Relaxed structures from a DFT study of the gas-phase oxidative addition Ru(PhEt) + H2O → RuH(PhEt)(OH); PhEt: ethylbenzene

They can include metastable forms and fragments. Learned potentials proposed many of the starting structures.

A free molecule (8 C, 12 H, 1 O and 1 Ru atoms, singlet), relaxed in ωB97X-D3(BJ):
22
pbc="F F F"
Ru 1.096 -0.668 0.528
C -0.341 2.581 -0.34
H 0.279 2.481 0.563
H 0.328 2.493 -1.211
H -0.788 3.587 -0.364
C -1.436 1.511 -0.36
H -2.041 1.6 -1.279
H -2.124 1.67 0.485
C -0.9 0.101 -0.281
C -1.163 -0.728 0.81
H -1.761 -0.353 1.643
C -0.499 -1.999 0.925
H -0.611 -2.583 1.841
C 0.238 -2.546 -0.163
H 0.707 -3.526 -0.071
C 0.506 -1.723 -1.275
H 1.184 -2.058 -2.06
C 0.036 -0.378 -1.273
H 0.342 0.287 -2.083
H 2.626 -1.176 0.432
O 1.686 0.739 1.688
H 2.636 0.686 1.846

The reactants' complex (8 C, 12 H, 1 O and 1 Ru atoms, triplet), relaxed in ωB97X-D3(BJ):
22
pbc="F F F"
Ru -0.242 0.865 1.229
C -1.362 -1.691 -1.167
H -1.217 -2.196 -0.196
H -2.121 -0.9 -1.053
H -1.759 -2.438 -1.874
C -0.042 -1.091 -1.659
H 0.683 -1.903 -1.837
H -0.207 -0.606 -2.635
C 0.567 -0.085 -0.701
C 1.323 -0.529 0.421
H 1.484 -1.6 0.575
C 1.884 0.409 1.338
H 2.471 0.057 2.189
C 1.701 1.809 1.126
H 2.136 2.531 1.821
C 0.923 2.259 0.019
H 0.766 3.328 -0.142
C 0.363 1.312 -0.888
H -0.225 1.66 -1.742
O -2.332 -0.03 1.607
H -2.37 -0.819 1.051
H -2.426 -0.343 2.516
